Relaxed crystal structures

CdBi2 (I4122), relaxed in r2SCAN+rVV10:
{"group": "I4_122", "cell": {"a": 8.838, "c": 5.218}, "sites": [["Cd", "4a", 0, 0, 0], ["Bi", "8f", 0.468, 0.25, 0.125]]}

HgSb2 (P1), no spin, relaxed in r2SCAN+rVV10:
{"group": "P1", "cell": {"a": 5.134, "b": 6.655, "c": 6.514, "alpha": 77.65, "beta": 68.96, "gamma": 66.95}, "sites": [["Hg", "1a", 0.959, 0.041, 0.041], ["Hg", "1a", 0.6758, 0.6217, 0.502], ["Sb", "1a", 0.8936, 0.7029, 0.792], ["Sb", "1a", 0.4221, 0.6679, 0.1782], ["Sb", "1a", 0.3559, 0.2564, 0.2313], ["Sb", "1a", 0.3375, 0.2813, 0.7902]]}

ZnAs2 (I4122), relaxed in r2SCAN+rVV10:
{"group": "I4_122", "cell": {"a": 7.604, "c": 4.375}, "sites": [["Zn", "4a", 0, 0, 0], ["As", "8f", 0.4519, 0.25, 0.125]]}

BeAs2 (I4122), relaxed in r2SCAN+rVV10:
{"group": "I4_122", "cell": {"a": 7.273, "c": 4.06}, "sites": [["Be", "4a", 0, 0, 0], ["As", "8f", 0.4631, 0.25, 0.125]]}
